Relaxed surfaces of Ba6Bi4O (P4/mnc)

Miller indices refer to the conventional cell with roughly a = 9.3 Å, c = 10.2 Å. A slab's termination, or an adsorbate's site, needn't be the most stable one. Unless it was free, the lattice is the bulk crystal's, which may come from another functional.

A (211) slab (72 Ba, 48 Bi and 12 O atoms, net moment 0.9 μB), relaxed in r2SCAN+rVV10 with the first 48 atoms held:
132
Lattice="13.6358 0 0 2.2409 32.8785 0 0 0 27.262" pbc="T T F"
Bi 0.996 9.262 11.721
Bi 2.117 25.701 11.721
Bi 4.122 5.259 11.882
Bi 5.242 21.698 11.882
Ba 4.853 8.851 11.986
Ba 5.973 25.29 11.986
Ba 13.34 15.808 12.271
Ba 14.46 32.247 12.271
Ba 7.663 5.416 12.365
Ba 8.784 21.856 12.365
Ba 2.515 12.373 12.649
Ba 3.635 28.812 12.649
Bi 3.245 15.965 12.754
Bi 4.366 32.404 12.754
Bi 6.371 11.962 12.915
Bi 7.492 28.401 12.915
Ba 8.027 0.935 13.309
Ba 0.844 6.061 13.31
Ba 8.587 9.155 13.309
Ba 9.148 17.375 13.309
Ba 1.965 22.5 13.31
Ba 9.708 25.594 13.309
Bi 10.939 6.45 13.633
Bi 12.059 22.89 13.633
Bi 0.434 2.452 13.791
Bi 1.555 18.891 13.791
Ba 4.291 2.055 14.076
Ba 5.411 18.494 14.076
O 6.811 7.803 14.228
O 7.372 16.022 14.228
O 7.932 24.242 14.228
O 8.492 32.462 14.228
Ba 9.332 13.551 14.38
Ba 10.453 29.99 14.38
Bi 13.188 13.154 14.666
Bi 14.309 29.593 14.666
Bi 2.684 9.155 14.824
Bi 3.805 25.594 14.824
Ba 5.035 6.451 15.148
Ba 12.779 9.544 15.146
Ba 5.595 14.67 15.148
Ba 6.156 22.89 15.148
Ba 13.899 25.984 15.146
Ba 6.716 31.109 15.148
Bi 7.252 3.644 15.541
Bi 8.372 20.083 15.541
Bi 11.498 16.079 15.703
Bi 12.618 32.519 15.703
Ba 13.097 30.795 7.961
Bi 11.745 10.743 8.243
Bi 12.966 27.249 8.234
Bi 9.725 31.452 8.335
Ba 12.453 14.213 8.392
Ba 5.874 5.217 8.751
Ba 1.514 11.169 8.889
Ba 7.06 21.447 8.876
Ba 8.896 1.695 8.996
Bi 9.282 5.343 9.043
Ba 2.725 27.633 8.96
Bi 12.496 0.98 9.137
Bi 13.718 17.488 9.106
Ba 10.123 18.002 9.06
Bi 10.452 21.708 9.056
Ba 9.56 27.993 9.204
Ba 8.466 11.508 9.334
Ba 1.65 6.558 9.505
Ba 2.54 14.966 9.522
Ba 2.865 23.001 9.605
Ba 3.567 31.35 9.552
Bi 7.776 7.977 9.821
Bi 8.927 24.357 9.788
Bi 5.005 12.102 10.07
O 14.373 13.303 10.1
Bi 6.134 28.47 10.113
Ba 11.395 7.869 10.225
Ba 12.541 24.314 10.203
O 2.131 29.591 10.469
Bi 7.034 18.489 10.573
Ba 1.874 2.741 10.656
Ba 3.088 19.133 10.715
Bi 5.829 2.378 10.799
O 0.4 5.084 10.767
Bi 10.051 14.692 10.838
O 1.53 21.586 10.797
Bi 11.21 31.152 10.992
Ba 11.921 3.944 11.145
Ba 13.093 20.387 11.173
Ba 7.665 31.666 11.29
Ba 12.426 12.055 11.408
Ba 6.58 15.205 11.43
Ba 13.628 28.533 11.354
Ba 11.215 3.381 15.708
Ba 12.381 19.708 15.776
Ba 5.993 9.896 16.12
Ba 7.144 26.345 16.106
Ba 2.555 32.827 16.14
Ba 1.417 16.311 16.359
Bi 9.531 10.458 16.519
Bi 10.679 26.903 16.523
Ba 8.84 6.686 16.73
Ba 9.986 23.077 16.699
Ba 7.025 0.263 16.974
Ba 8.165 16.694 16.992
Ba 2.79 28.266 17.188
Bi 3.576 0.993 17.431
O 12.885 1.948 17.446
Ba 1.056 3.518 17.402
Ba 1.622 11.894 17.389
Bi 4.766 17.517 17.396
Ba 2.197 19.945 17.41
Bi 13.682 22.815 17.423
Bi 12.51 6.329 17.458
Bi 7.71 12.786 17.475
O 14.008 18.439 17.494
Bi 8.935 29.264 17.528
Ba 12.516 29.662 17.688
O 13.756 10.035 17.773
Ba 11.334 13.305 17.755
O 14.889 26.616 17.854
Ba 1.81 8.059 18.007
Ba 2.976 24.517 18.048
Bi 8.669 3.303 18.226
Bi 9.805 19.71 18.212
Bi 5.248 7.282 18.44
Bi 6.39 23.787 18.439
Ba 5.371 3.864 18.744
Ba 6.514 20.333 18.742
Ba 11.309 1.115 18.899
Ba 11.887 9.359 19.034
Ba 12.993 25.713 19.02
Ba 12.523 17.522 19.098
Bi 14.043 14.408 19.379

A (210) slab (72 Ba, 48 Bi and 12 O atoms), relaxed in r2SCAN+rVV10 with the first 56 atoms held:
132
Lattice="20.0636 0 0 10.0318 20.6611 0 0 0 28.1454" pbc="T T F"
Ba 10.032 15.556 11.867
Ba 20.064 15.556 11.867
Ba 5.016 8.615 11.981
Ba 15.048 8.615 11.981
Ba 7.617 12.401 12.032
O 10.032 12.401 12.032
Ba 12.446 12.401 12.032
Ba 17.649 12.401 12.032
O 20.064 12.401 12.032
Ba 22.478 12.401 12.032
Ba 15.048 16.187 12.083
Ba 25.079 16.187 12.083
Ba 10.032 9.247 12.197
Ba 20.064 9.247 12.197
Ba 5.016 4.18 12.391
Ba 15.048 4.18 12.391
Ba 10.032 3.972 13.025
Ba 20.064 3.972 13.025
Bi 7.526 6.596 13.537
Bi 12.538 6.596 13.537
Bi 17.557 6.596 13.537
Bi 22.57 6.596 13.537
Bi 2.51 1.517 13.71
Bi 7.522 1.517 13.71
Bi 12.542 1.517 13.71
Bi 17.553 1.517 13.71
Ba 12.633 18.602 14.098
O 15.048 18.602 14.098
Ba 17.462 18.602 14.098
Ba 22.665 18.602 14.098
O 25.079 18.602 14.098
Ba 27.494 18.602 14.098
Bi 7.522 15.026 14.486
Bi 12.542 15.026 14.486
Bi 17.553 15.026 14.486
Bi 22.574 15.026 14.486
Bi 7.526 9.947 14.659
Bi 12.538 9.947 14.659
Bi 17.557 9.947 14.659
Bi 22.57 9.947 14.659
Ba 10.032 12.571 15.171
Ba 20.064 12.571 15.171
Ba 15.048 12.363 15.806
Ba 25.079 12.363 15.806
Ba 10.032 7.296 16
Ba 20.064 7.296 16
Ba 5.016 0.356 16.113
Ba 15.048 0.356 16.113
Ba 2.414 4.141 16.164
Ba 7.617 4.141 16.164
O 10.032 4.141 16.164
Ba 12.446 4.141 16.164
Ba 17.649 4.141 16.164
O 20.064 4.141 16.164
Ba 10.032 0.987 16.329
Ba 20.064 0.987 16.329
O 10.036 19.658 7.799
O 20.068 19.658 7.799
Ba 12.227 20.506 7.977
Ba 17.85 20.457 7.954
Ba 22.258 20.506 7.977
Ba 27.882 20.457 7.954
Ba 10.044 17.146 8.325
Ba 20.075 17.146 8.325
Ba 4.99 3.593 8.475
Ba 15.021 3.593 8.475
Ba 15.05 12.191 8.519
Ba 25.082 12.191 8.519
Ba 10.031 12.184 9.123
Ba 20.063 12.184 9.123
Bi 7.446 14.794 9.457
Bi 12.622 14.791 9.462
Bi 17.478 14.794 9.457
Bi 22.653 14.791 9.462
Bi 7.441 9.81 9.669
Bi 12.63 9.821 9.667
Bi 17.473 9.81 9.669
Bi 22.661 9.821 9.667
Ba 7.371 6.309 9.889
Ba 12.689 6.329 9.895
Ba 17.403 6.309 9.889
Ba 22.721 6.329 9.895
O 5.014 5.625 10.012
O 15.046 5.625 10.012
Bi 2.326 2.608 10.343
Bi 12.358 2.608 10.343
Bi 7.603 2.517 10.356
Bi 17.635 2.517 10.356
Bi 12.476 18.188 10.635
Bi 17.633 18.172 10.648
Bi 22.508 18.188 10.635
Bi 27.665 18.172 10.648
Ba 10.029 0.107 11.36
Ba 20.061 0.107 11.36
Ba 15.049 20.572 11.623
Ba 25.08 20.572 11.623
Ba 5.015 7.632 15.969
Ba 15.047 7.632 15.969
Ba 15.045 16.74 16.64
Ba 25.076 16.74 16.64
Ba 10.038 16.55 17.163
Ba 20.07 16.55 17.163
Bi 7.595 14.108 17.547
Bi 17.627 14.108 17.547
Bi 12.47 14.097 17.561
Bi 22.502 14.097 17.561
Bi 12.438 19.252 17.795
Bi 17.661 19.251 17.791
Bi 22.47 19.252 17.795
Bi 27.692 19.251 17.791
Ba 7.289 10.173 18.275
Ba 12.779 10.174 18.278
Ba 17.321 10.173 18.275
Ba 22.811 10.174 18.278
O 15.051 11.085 18.314
O 25.083 11.085 18.314
Bi 7.393 6.63 18.586
Bi 12.665 6.631 18.587
Bi 17.425 6.63 18.586
Bi 22.697 6.631 18.587
Bi 2.594 1.602 18.783
Bi 7.438 1.6 18.78
Bi 12.626 1.602 18.783
Bi 17.469 1.6 18.78
Ba 10.03 4.347 19.019
Ba 20.062 4.347 19.019
Ba 15.054 13.187 19.582
Ba 25.086 13.187 19.582
Ba 5.016 4.33 19.722
Ba 15.047 4.33 19.722
Ba 10.032 20.285 20.063
Ba 20.064 20.285 20.063

A (111) slab (48 Ba, 32 Bi and 8 O atoms), relaxed in r2SCAN+rVV10 with the first 34 atoms held:
88
Lattice="13.6358 0 0 1.1161 22.9505 0 0 0 26.7469" pbc="T T F"
Ba 8.793 8.906 11.599
Ba 2.533 20.381 11.599
Ba 2.341 1.27 11.954
Bi 6.942 5.493 12.006
Bi 5.251 8.597 12.002
Ba 9.717 12.746 11.954
Bi 14.317 16.968 12.006
Bi 12.627 20.072 12.002
Ba 12.984 7.083 12.056
Ba 6.725 18.558 12.056
Ba 3.085 5.772 12.407
Ba 10.461 17.247 12.407
Ba 12.242 0.544 13.1
Ba 5.982 12.019 13.1
Bi 13.76 3.786 13.26
Bi 7.5 15.261 13.26
O 1.125 8.052 13.373
O 8.501 19.527 13.373
Bi 8.385 0.843 13.487
Bi 2.125 12.318 13.487
Ba 9.904 4.085 13.647
Ba 3.644 15.56 13.647
Ba 12.8 10.332 14.34
Ba 6.54 21.807 14.34
Bi 10.634 7.507 14.745
Ba 2.901 9.021 14.691
Bi 8.944 10.611 14.741
Bi 4.374 18.983 14.745
Ba 10.277 20.496 14.691
Bi 2.684 22.087 14.741
Ba 6.169 3.359 14.793
Ba 13.545 14.834 14.793
Ba 7.093 7.198 15.148
Ba 14.469 18.673 15.148
Bi 8.103 8.297 8.075
Bi 1.958 19.899 8.083
Ba 9.813 11.371 8.429
Ba 3.624 22.872 8.393
O 0.776 15.801 8.513
Ba 2.909 16.572 8.73
Ba 12.829 17.641 8.691
Ba 5.17 6.59 8.983
Ba 9.352 5.356 9.191
Bi 1.569 6.201 9.184
Bi 8.84 17.658 9.211
Ba 13.413 22.224 9.223
Ba 6.019 10.785 9.259
Bi 3.352 3.614 9.414
Bi 10.483 15.045 9.397
Ba 13.479 3.058 9.827
Ba 7.097 14.565 9.887
Ba 13.848 14 10.016
O 0.626 0.542 10.211
Bi 10.041 1.993 10.336
O 7.994 11.866 10.307
Bi 3.729 13.255 10.505
Ba 6.511 2.164 10.586
Bi 12.109 10.412 10.778
Bi 5.929 21.983 10.809
Ba 1.93 9.78 10.994
Ba 9.358 21.08 10.979
Ba 0.319 6.324 15.753
Ba 7.643 17.975 15.767
Bi 11.073 17.071 15.938
Bi 3.776 5.692 15.968
Bi 12.156 2.85 16.242
Ba 9.374 13.94 16.161
O 7.891 4.24 16.439
Bi 5.844 14.11 16.413
O 1.623 15.562 16.535
Ba 2.037 2.104 16.732
Ba 8.789 1.538 16.859
Ba 2.406 13.047 16.92
Bi 12.533 12.49 17.333
Bi 5.402 1.06 17.351
Ba 9.866 5.32 17.488
Ba 3.589 16.831 17.524
Bi 8.161 21.397 17.536
Bi 0.681 9.903 17.563
Ba 6.532 10.748 17.556
Ba 10.715 9.515 17.764
Ba 14.093 22.482 18.016
Ba 4.173 21.413 18.056
O 1.474 0.302 18.234
Ba 6.073 4.734 18.318
Ba 13.377 16.183 18.354
Bi 7.783 7.808 18.672
Bi 1.408 19.155 18.664

A (113) slab (48 Ba, 32 Bi and 8 O atoms, net moment 1 μB), relaxed in r2SCAN+rVV10 with the first 30 atoms held:
88
Lattice="13.0716 0 0 6.5186 22.0125 0 0 0 27.6467" pbc="T T F"
Ba 6.53 9.285 11.704
Ba 3.608 3.308 11.841
Ba 14.214 13.596 12.209
Bi 9.796 7.908 12.302
O 6.536 2.286 12.365
Bi 9.794 18.677 12.428
Ba 5.377 12.989 12.52
Ba 9.464 1.264 12.888
Ba 13.06 17.299 13.026
Bi 5.032 6.334 13.111
Bi 14.569 6.338 13.109
Ba 6.524 17.385 13.192
Ba 9.47 11.412 13.327
Ba 11.904 21.682 13.704
Bi 16.326 16.009 13.794
Bi 9.806 4.762 13.912
O 6.53 10.385 13.853
Ba 7.675 21.101 14.002
Ba 3.59 9.359 14.379
Ba 6.536 3.386 14.514
Bi 8.028 14.436 14.594
Bi 11.562 14.432 14.597
Ba 13.072 3.472 14.68
Ba 16.668 19.507 14.818
Ba 7.683 7.782 15.186
Bi 3.266 2.094 15.278
O 6.524 18.485 15.341
Bi 16.336 12.863 15.404
Ba 11.918 7.175 15.497
Ba 9.452 17.463 15.865
Ba 6.661 14.284 7.976
Bi 9.373 16.502 8.188
O 19.07 21.185 8.197
Ba 16.744 21.255 8.443
Ba 14.41 11.026 8.547
Ba 12.765 15.115 8.606
Bi 4.829 4.721 8.846
Bi 16.267 14.188 8.828
Bi 1.918 4.091 8.857
Ba 7.357 19.335 9.03
Ba 10.705 9.244 9.092
Ba 13.249 1.091 9.47
O 13.182 8.841 9.493
Bi 9.956 2.598 9.619
Ba 11.806 18.645 9.63
Ba 2.527 7.392 9.875
Bi 8.132 11.974 10.048
Ba 6.519 1.38 10.092
Bi 11.617 12.274 10.296
Ba 15.829 17.135 10.507
O 13.184 16.604 10.606
Bi 9.725 21.418 10.847
Ba 11.959 5.258 10.878
Ba 7.626 4.918 11.101
Bi 3.201 10.6 11.254
Ba 9.729 15.047 11.373
Bi 14.556 20.323 11.44
Bi 17.929 20.206 11.58
Ba 13.081 9.357 11.887
Ba 6.555 11.453 16.049
Ba 13.077 11.52 15.989
Bi 11.83 0.459 16.085
Bi 7.711 0.538 16.271
Ba 3.307 5.678 16.259
Bi 9.887 10.125 16.631
Ba 5.49 15.973 16.647
Bi 9.802 21.006 16.93
Ba 14.113 15.449 16.958
O 12.843 4.169 17.105
Ba 10.242 3.572 17.158
Bi 14.55 8.478 17.377
Bi 4.957 8.742 17.637
Ba 9.916 13.678 17.643
Ba 6.645 19.455 17.621
Ba 1.159 2.054 18.022
Bi 16.092 18.218 18.094
Ba 5.127 1.634 18.248
Ba 12.785 19.565 18.197
O 13.342 11.81 18.379
Bi 9.75 6.896 18.5
Ba 15.748 11.438 18.644
Ba 16.337 21.585 18.643
Bi 11.253 16.607 18.857
Ba 13.286 5.66 19.04
Bi 8.19 16.399 18.988
Ba 11.992 9.988 19.293
Bi 3.548 4.37 19.539
Ba 6.324 6.466 19.711

A (113) slab (48 Ba, 32 Bi and 8 O atoms, net moment 0.4 μB), relaxed in r2SCAN+rVV10 with the first 30 atoms held:
88
Lattice="13.0716 0 0 6.5186 22.0125 0 0 0 27.6467" pbc="T T F"
Ba 6.53 9.285 11.704
Ba 3.608 3.308 11.841
Ba 14.214 13.596 12.209
Bi 9.796 7.908 12.302
O 6.536 2.286 12.365
Bi 9.794 18.677 12.428
Ba 5.377 12.989 12.52
Ba 9.464 1.264 12.888
Ba 13.06 17.299 13.026
Bi 5.032 6.334 13.111
Bi 14.569 6.338 13.109
Ba 6.524 17.385 13.192
Ba 9.47 11.412 13.327
Ba 11.904 21.682 13.704
Bi 16.326 16.009 13.794
Bi 9.806 4.762 13.912
O 6.53 10.385 13.853
Ba 7.675 21.101 14.002
Ba 3.59 9.359 14.379
Ba 6.536 3.386 14.514
Bi 8.028 14.436 14.594
Bi 11.562 14.432 14.597
Ba 13.072 3.472 14.68
Ba 16.668 19.507 14.818
Ba 7.683 7.782 15.186
Bi 3.266 2.094 15.278
O 6.524 18.485 15.341
Bi 16.336 12.863 15.404
Ba 11.918 7.175 15.497
Ba 9.452 17.463 15.865
Ba 6.692 14.374 7.956
Bi 9.395 16.508 8.189
O 19.059 21.143 8.186
Ba 14.297 10.87 8.447
Ba 16.744 21.227 8.478
Ba 12.761 15.139 8.607
Bi 4.928 4.414 8.744
Bi 1.896 4.096 8.859
Bi 16.278 14.117 8.901
Ba 10.528 9.201 9.011
Ba 7.366 19.342 9.051
O 12.919 9.014 9.324
Ba 13.268 1.096 9.403
Bi 9.973 2.573 9.629
Ba 11.822 18.684 9.643
Bi 8.324 12.009 9.951
Ba 6.512 1.322 10.083
Ba 3.089 7.114 10.053
Bi 11.432 12.289 10.291
Ba 15.842 17.145 10.52
O 13.174 16.582 10.605
Ba 12.019 5.214 10.807
Bi 9.724 21.426 10.854
Ba 7.592 4.835 11.075
Bi 3.183 10.566 11.18
Ba 9.749 15.162 11.434
Bi 14.541 20.304 11.484
Bi 17.973 20.19 11.602
Ba 13.079 9.247 11.739
Ba 13.048 11.51 15.941
Bi 11.846 0.435 16.133
Ba 6.547 11.461 16.057
Ba 3.274 5.589 16.239
Bi 7.727 0.519 16.268
Bi 9.877 10.2 16.522
Ba 5.497 15.958 16.637
Ba 14.13 15.505 16.875
Bi 9.803 21.001 16.945
Ba 10.249 3.535 17.141
O 12.915 4.152 17.102
Bi 14.681 8.468 17.415
Ba 9.989 13.639 17.641
Ba 6.648 19.431 17.626
Bi 4.717 8.748 17.757
Ba 1.193 2.027 18.017
Bi 16.109 18.208 18.103
Ba 5.154 1.621 18.242
Ba 12.797 19.564 18.185
O 13.193 11.755 18.357
Bi 9.803 6.619 18.728
Ba 15.586 11.554 18.685
Ba 16.334 21.561 18.66
Bi 11.263 16.61 18.846
Bi 8.211 16.348 18.98
Ba 13.291 5.596 19.083
Ba 11.83 9.893 19.243
Bi 3.573 4.34 19.552
Ba 6.355 6.372 19.731

A (110) slab (48 Ba, 32 Bi and 8 O atoms), relaxed in r2SCAN+rVV10 with the first 32 atoms held:
88
Lattice="13.0716 0 0 0 20.0636 0 0 0 27.714" pbc="T T F"
Ba 5.388 0 11.507
Ba 1.156 5.016 11.492
Ba 5.388 10.032 11.507
Ba 1.156 15.048 11.492
Bi 3.276 2.51 12.933
Bi 3.276 7.522 12.933
Bi 3.276 12.542 12.933
Bi 3.276 17.553 12.933
Ba 9.482 0 13.278
Ba 10.149 5.016 13.283
Ba 9.482 10.032 13.278
Ba 10.149 15.048 13.283
O 6.542 0 14.431
Ba 6.542 2.414 14.431
Ba 0.006 2.602 14.431
O 0.006 5.016 14.431
Ba 0.006 7.43 14.431
Ba 6.542 7.617 14.431
O 6.542 10.032 14.431
Ba 6.542 12.446 14.431
Ba 0.006 12.633 14.431
O 0.006 15.048 14.431
Ba 0.006 17.462 14.431
Ba 6.542 17.649 14.431
Ba 3.601 0 15.585
Ba 2.934 5.016 15.58
Ba 3.601 10.032 15.585
Ba 2.934 15.048 15.58
Bi 9.807 2.51 15.93
Bi 9.807 7.522 15.93
Bi 9.807 12.542 15.93
Bi 9.807 17.553 15.93
Ba 0.197 2.229 7.983
Ba 6.373 2.784 7.976
Ba 6.373 7.248 7.976
Ba 0.197 7.803 7.983
Ba 0.197 12.261 7.983
Ba 6.373 12.815 7.976
Ba 6.373 17.28 7.976
Ba 0.197 17.835 7.983
O 6.975 5.016 8.423
O 6.975 15.048 8.423
O 12.696 0 8.455
O 12.696 10.032 8.455
Ba 10.238 0 9.405
Ba 9.386 5.016 9.427
Ba 10.238 10.032 9.405
Ba 9.386 15.048 9.427
Bi 3.277 2.524 9.521
Bi 3.277 7.508 9.521
Bi 3.277 12.556 9.521
Bi 3.277 17.54 9.521
Ba 1.216 0 10.984
Ba 5.333 5.016 10.994
Ba 1.216 10.032 10.984
Ba 5.333 15.048 10.994
Bi 7.885 2.459 11.201
Bi 11.732 2.563 11.184
Bi 11.732 7.468 11.184
Bi 7.885 7.572 11.201
Bi 7.885 12.491 11.201
Bi 11.732 12.595 11.184
Bi 11.732 17.5 11.184
Bi 7.885 17.604 11.201
Ba 7.661 0 17.472
Ba 11.974 5.016 17.466
Ba 7.661 10.032 17.472
Ba 11.974 15.048 17.466
Bi 1.555 2.429 17.805
Bi 4.989 2.587 17.797
Bi 4.989 7.445 17.797
Bi 1.555 7.603 17.805
Bi 1.555 12.461 17.805
Bi 4.989 12.619 17.797
Bi 4.989 17.477 17.797
Bi 1.555 17.635 17.805
Ba 11.931 0 17.959
Ba 7.687 5.016 17.958
Ba 11.931 10.032 17.959
Ba 7.687 15.048 17.958
Bi 9.819 2.514 18.972
Bi 9.819 7.517 18.972
Bi 9.819 12.546 18.972
Bi 9.819 17.549 18.972
Ba 3.368 0 19.537
Ba 3.186 5.016 19.542
Ba 3.368 10.032 19.537
Ba 3.186 15.048 19.542

A (110) slab (48 Ba, 32 Bi and 8 O atoms, net moment 0.4 μB), relaxed in r2SCAN+rVV10 with the first 32 atoms held:
88
Lattice="13.0716 0 0 0 20.0636 0 0 0 27.714" pbc="T T F"
Ba 5.388 0 11.507
Ba 1.156 5.016 11.492
Ba 5.388 10.032 11.507
Ba 1.156 15.048 11.492
Bi 3.276 2.51 12.933
Bi 3.276 7.522 12.933
Bi 3.276 12.542 12.933
Bi 3.276 17.553 12.933
Ba 9.482 0 13.278
Ba 10.149 5.016 13.283
Ba 9.482 10.032 13.278
Ba 10.149 15.048 13.283
O 6.542 0 14.431
Ba 6.542 2.414 14.431
Ba 0.006 2.602 14.431
O 0.006 5.016 14.431
Ba 0.006 7.43 14.431
Ba 6.542 7.617 14.431
O 6.542 10.032 14.431
Ba 6.542 12.446 14.431
Ba 0.006 12.633 14.431
O 0.006 15.048 14.431
Ba 0.006 17.462 14.431
Ba 6.542 17.649 14.431
Ba 3.601 0 15.585
Ba 2.934 5.016 15.58
Ba 3.601 10.032 15.585
Ba 2.934 15.048 15.58
Bi 9.807 2.51 15.93
Bi 9.807 7.522 15.93
Bi 9.807 12.542 15.93
Bi 9.807 17.553 15.93
Ba 6.383 7.253 7.968
Ba 0.159 7.786 7.957
Ba 0.159 12.278 7.957
Ba 6.383 12.811 7.968
Ba 0.18 2.244 8.075
Ba 6.355 2.775 8.072
Ba 6.355 17.289 8.072
Ba 0.18 17.82 8.075
O 6.97 5.014 8.442
O 12.66 10.032 8.418
O 6.97 15.049 8.442
O 12.663 0 8.479
Ba 10.183 0 9.423
Ba 9.41 5.02 9.417
Ba 10.231 10.032 9.408
Ba 9.41 15.043 9.417
Bi 3.262 7.466 9.482
Bi 3.262 12.597 9.482
Bi 3.269 2.488 9.811
Bi 3.269 17.575 9.811
Ba 1.22 10.032 10.945
Ba 5.389 5.087 11.025
Ba 5.389 14.976 11.025
Ba 1.095 0 11.077
Bi 7.872 2.477 11.215
Bi 11.719 2.559 11.213
Bi 11.74 7.479 11.191
Bi 7.905 7.599 11.181
Bi 7.905 12.465 11.181
Bi 11.74 12.585 11.191
Bi 11.719 17.505 11.213
Bi 7.872 17.586 11.215
Ba 7.662 0 17.474
Ba 11.961 5.015 17.475
Ba 7.654 10.032 17.475
Ba 11.961 15.048 17.475
Bi 1.525 2.414 17.741
Bi 5.016 2.588 17.734
Bi 5.016 17.475 17.734
Bi 1.525 17.65 17.741
Bi 5.01 7.437 17.787
Bi 1.534 7.598 17.787
Bi 1.534 12.466 17.787
Bi 5.01 12.626 17.787
Ba 11.915 0 17.943
Ba 7.695 5.017 17.944
Ba 7.695 15.047 17.944
Ba 11.926 10.032 17.951
Bi 9.807 2.51 18.974
Bi 9.809 7.525 18.972
Bi 9.809 12.538 18.972
Bi 9.807 17.554 18.974
Ba 3.36 0 19.471
Ba 3.188 5.002 19.49
Ba 3.36 10.032 19.507
Ba 3.188 15.062 19.49

A (210) slab (72 Ba, 48 Bi and 12 O atoms, net moment 4 μB), relaxed in r2SCAN+rVV10 with the first 58 atoms held:
132
Lattice="20.0636 0 0 10.0318 20.6611 0 0 0 28.1963" pbc="T T F"
Ba 10.032 15.556 11.867
Ba 20.064 15.556 11.867
Ba 5.016 8.615 11.981
Ba 15.048 8.615 11.981
Ba 7.617 12.401 12.032
O 10.032 12.401 12.032
Ba 12.446 12.401 12.032
Ba 17.649 12.401 12.032
O 20.064 12.401 12.032
Ba 22.478 12.401 12.032
Ba 15.048 16.187 12.083
Ba 25.079 16.187 12.083
Ba 10.032 9.247 12.197
Ba 20.064 9.247 12.197
Ba 5.016 4.18 12.391
Ba 15.048 4.18 12.391
Ba 10.032 3.972 13.025
Ba 20.064 3.972 13.025
Bi 7.526 6.596 13.537
Bi 12.538 6.596 13.537
Bi 17.557 6.596 13.537
Bi 22.57 6.596 13.537
Bi 2.51 1.517 13.71
Bi 7.522 1.517 13.71
Bi 12.542 1.517 13.71
Bi 17.553 1.517 13.71
Ba 12.633 18.602 14.098
O 15.048 18.602 14.098
Ba 17.462 18.602 14.098
Ba 22.665 18.602 14.098
O 25.079 18.602 14.098
Ba 27.494 18.602 14.098
Bi 7.522 15.026 14.486
Bi 12.542 15.026 14.486
Bi 17.553 15.026 14.486
Bi 22.574 15.026 14.486
Bi 7.526 9.947 14.659
Bi 12.538 9.947 14.659
Bi 17.557 9.947 14.659
Bi 22.57 9.947 14.659
Ba 10.032 12.571 15.171
Ba 20.064 12.571 15.171
Ba 15.048 12.363 15.806
Ba 25.079 12.363 15.806
Ba 10.032 7.296 16
Ba 20.064 7.296 16
Ba 5.016 0.356 16.113
Ba 15.048 0.356 16.113
Ba 2.414 4.141 16.164
Ba 7.617 4.141 16.164
O 10.032 4.141 16.164
Ba 12.446 4.141 16.164
Ba 17.649 4.141 16.164
O 20.064 4.141 16.164
Ba 5.016 7.927 16.215
Ba 15.048 7.927 16.215
Ba 10.032 0.987 16.329
Ba 20.064 0.987 16.329
O 20.064 19.516 7.61
Ba 17.873 20.331 7.843
Ba 22.254 20.331 7.843
Ba 10.032 16.893 8.11
Ba 20.064 17.061 8.324
Ba 4.711 3.587 8.527
Ba 15.352 3.587 8.527
Ba 15.117 12.174 8.497
Ba 25.011 12.174 8.497
Ba 20.064 12.181 9.135
Ba 10.032 12.199 9.17
Bi 7.436 14.944 9.384
Bi 12.628 14.944 9.384
Bi 17.458 14.775 9.474
Bi 22.669 14.775 9.474
Bi 17.477 9.81 9.639
Bi 22.65 9.81 9.639
Bi 7.416 9.888 9.6
Bi 12.648 9.888 9.6
Bi 7.548 2.591 9.81
Bi 12.516 2.591 9.81
Ba 7.287 6.286 9.813
Ba 12.777 6.286 9.813
O 4.908 5.615 9.993
O 15.155 5.615 9.993
Ba 17.483 6.366 9.975
Ba 22.644 6.366 9.975
Bi 12.483 17.973 10.331
Bi 27.645 17.973 10.331
Bi 17.682 18.199 10.626
Bi 22.445 18.199 10.626
Bi 2.382 2.424 10.729
Bi 17.681 2.424 10.729
Ba 10.032 20.56 11.039
Ba 10.032 0.329 11.298
Ba 15.143 20.579 11.58
Ba 24.985 20.579 11.58
Ba 14.953 16.625 16.616
Ba 25.174 16.625 16.616
Ba 10.032 16.214 16.899
Ba 20.064 16.644 17.157
Bi 17.681 14.119 17.467
Bi 22.446 14.119 17.467
Bi 12.414 19.005 17.571
Bi 27.714 19.005 17.571
Bi 17.613 19.231 17.865
Bi 22.514 19.231 17.865
Ba 17.483 10.177 18.221
Ba 22.644 10.177 18.221
O 15.155 10.928 18.204
O 24.972 10.928 18.204
Ba 7.287 10.256 18.384
Ba 12.777 10.256 18.384
Bi 7.548 13.952 18.386
Bi 12.516 13.952 18.386
Bi 7.416 6.655 18.596
Bi 12.648 6.655 18.596
Bi 17.477 6.733 18.557
Bi 22.65 6.733 18.557
Bi 2.605 1.768 18.722
Bi 17.458 1.768 18.722
Bi 7.436 1.599 18.812
Bi 12.628 1.599 18.812
Ba 10.032 4.343 19.026
Ba 20.064 4.362 19.061
Ba 4.947 4.369 19.7
Ba 15.117 4.369 19.7
Ba 15.352 12.956 19.669
Ba 24.775 12.956 19.669
Ba 10.032 20.143 19.872
Ba 20.064 20.311 20.086
Ba 12.222 16.873 20.353
Ba 27.905 16.873 20.353
O 10.032 17.688 20.586
